Zn5CrPt2O8 (P4/mmm)

Zn5CrPt2O8 was modelled from Mg5CuNi2O8 (P4/mmm; itself a constructed crystal) by replacing Cu by Cr, then replacing Mg by Zn, then replacing Ni by Pt.

Method
The geometry is from PBEsol (our DFT code, 420 eV cutoff) under symmetry constraints. Values from the machine-learned potential SevenNet-l3i5 and r2SCAN (our DFT code) follow a separate relaxation.

Computing times, on virtual CPUs of a shared AMD EPYC server
Method | k-points | One run
PBEsol (our DFT code) | 8×8×4 | 93 s on 1 CPU
r2SCAN (our DFT code) | 8×8×4 | 2.1 min on 1 CPU
mBEEF (VASP) | 8×8×4 | not given
HSE06 (VASP) | 5×5×2 | not given
SevenNet-l3i5 | n/a | 1 s on 1 CPU
PBEsol+DMFT (w2dynamics) | 8×8×4 | not given
One run is the wall time to compute the 16-atom cell from scratch, at fixed geometry with those k-points, plus any analysis of its bands, orbitals and charges, which differs between methods. DMFT's k-points and times are for primitive cells, which can have fewer atoms, and one run covers its bands and all the iterations of its loop.

A machine-learned potential finds that this structure, once disturbed, distorts and gains at least 122 meV per atom. The density of states is a broadened average over interpolated bands, and can be 20% or more from the value at the Fermi level itself. The spins were started parallel, and another order may lie lower.

Structure
data_Zn5CrPt2O8
_symmetry_space_group_name_H-M 'P4/mmm'
_symmetry_Int_Tables_number 123
_cell_length_a 4.154
_cell_length_b 4.154
_cell_length_c 10.011
_cell_angle_alpha 90
_cell_angle_beta 90
_cell_angle_gamma 90
loop_
_atom_site_label
_atom_site_fract_x
_atom_site_fract_y
_atom_site_fract_z
O1 0 0.5 0.5
O2 0 0.5 0
O3 0 0 0.1968
O4 0.5 0.5 0.2116
Zn1 0.5 0.5 0
Zn2 0 0.5 0.234
Pt1 0 0 0.5
Pt2 0.5 0.5 0.5
Cr1 0 0 0

Properties
Property | Method and value
Formation energy (eV/atom) | PBEsol gives −0.881, r2SCAN gives −1.086
Spin moment per atom (μB) | PBEsol gives 0.19, r2SCAN gives 0.19
Volume per atom (Å³) | PBEsol gives 10.80, SevenNet-l3i5 gives 11.32, r2SCAN gives 10.96
Density of states within 0.4 eV of E_F (states/eV per atom) | PBEsol gives 0.20, r2SCAN gives 0.12

It has no band gap in PBEsol. The hybrid HSE06 in our DFT code has no result, as its electronic state failed the program's own checks. Dynamical mean-field theory (PBEsol+DMFT in w2dynamics; U = 5.7 eV and J = 0.7 eV on Cr d; a static U of 8 eV on O p) describes the paramagnet at 600 K. Such results depend on U and J, and some true Mott insulators stay metals. The paramagnet is a metal whose carriers scatter off the localised d electrons of Cr, so no mass enhancement is given. It has unscreened d moments of up to 2.9 μB.

Stability
At 0 K, PBEsol finds it unstable against strain.